Relaxed point defects in Ti5Si4 (Pnma)

Each is one defect in a periodic cell, named by the atoms that it adds and removes. Nearby atoms may have rearranged, and its site needn't be the most stable one. Unless it was free, the lattice is the bulk crystal's, which may come from another functional.

Fe in place of one Ti atom (FeSi32Ti39, net moment 2 μB), relaxed in r2SCAN:
72
Lattice="-6.4884 0 6.6197 0 0 13.2394 0 12.6384 0" pbc="T T T"
Ti -0.99 1.613 1.143
Ti -0.99 4.707 1.143
Ti -0.013 7.525 2.141
Ti -0.013 11.433 2.141
Si -1.944 9.479 2.361
Si -2.109 0.482 3.077
Si -2.109 5.837 3.077
Ti -2.186 3.16 3.286
Si -0.255 9.479 4.021
Ti -2.21 7.912 4.449
Ti -2.21 11.045 4.449
Ti -3.231 1.188 5.439
Ti -3.231 5.131 5.439
Si -1.312 3.16 5.675
Si -3.502 9.479 5.906
Si -1.134 6.8 6.394
Si -1.134 12.157 6.394
Fe -5.425 3.16 6.636
Ti -1.066 9.479 6.593
Si -5.348 0.463 6.85
Si -5.348 5.856 6.85
Si -3.041 3.16 7.294
Si -5.189 9.479 7.561
Ti -1.058 1.599 7.758
Ti -1.058 4.72 7.758
Ti -3.265 7.524 7.785
Ti -3.265 11.433 7.785
Ti -4.301 1.603 8.768
Ti -4.301 4.716 8.768
Ti -0.017 7.532 8.757
Ti -0.017 11.426 8.757
Si -1.947 9.479 8.986
Si -6.237 3.16 9.268
Si -2.118 0.485 9.703
Si -2.118 5.835 9.703
Ti -2.183 3.16 9.904
Ti -4.31 9.479 9.953
Si -4.377 6.791 10.156
Si -4.377 12.167 10.156
Si -0.26 9.479 10.638
Si -4.534 3.16 10.883
Ti -6.478 1.206 11.107
Ti -6.478 5.113 11.107
Ti -2.207 7.903 11.076
Ti -2.207 11.055 11.076
Ti -3.211 1.222 12.079
Ti -3.211 5.097 12.079
Ti -5.452 7.906 12.097
Ti -5.452 11.052 12.097
Si -1.252 3.16 12.302
Si -3.5 9.479 12.524
Si -1.129 6.79 13.018
Si -1.129 12.167 13.018
Ti -1.064 9.479 13.209
Ti -5.42 3.16 13.272
Si -5.356 0.487 13.473
Si -5.356 5.832 13.473
Si -2.966 3.16 13.953
Si -5.189 9.479 14.178
Ti -3.258 7.528 14.405
Ti -3.258 11.43 14.405
Ti -4.279 1.605 15.422
Ti -4.279 4.714 15.422
Si -6.24 3.16 15.851
Ti -4.312 9.479 16.57
Si -4.375 6.806 16.763
Si -4.375 12.151 16.763
Si -4.565 3.16 17.536
Ti -6.469 1.19 17.717
Ti -6.469 5.13 17.717
Ti -5.454 7.91 18.71
Ti -5.454 11.047 18.71
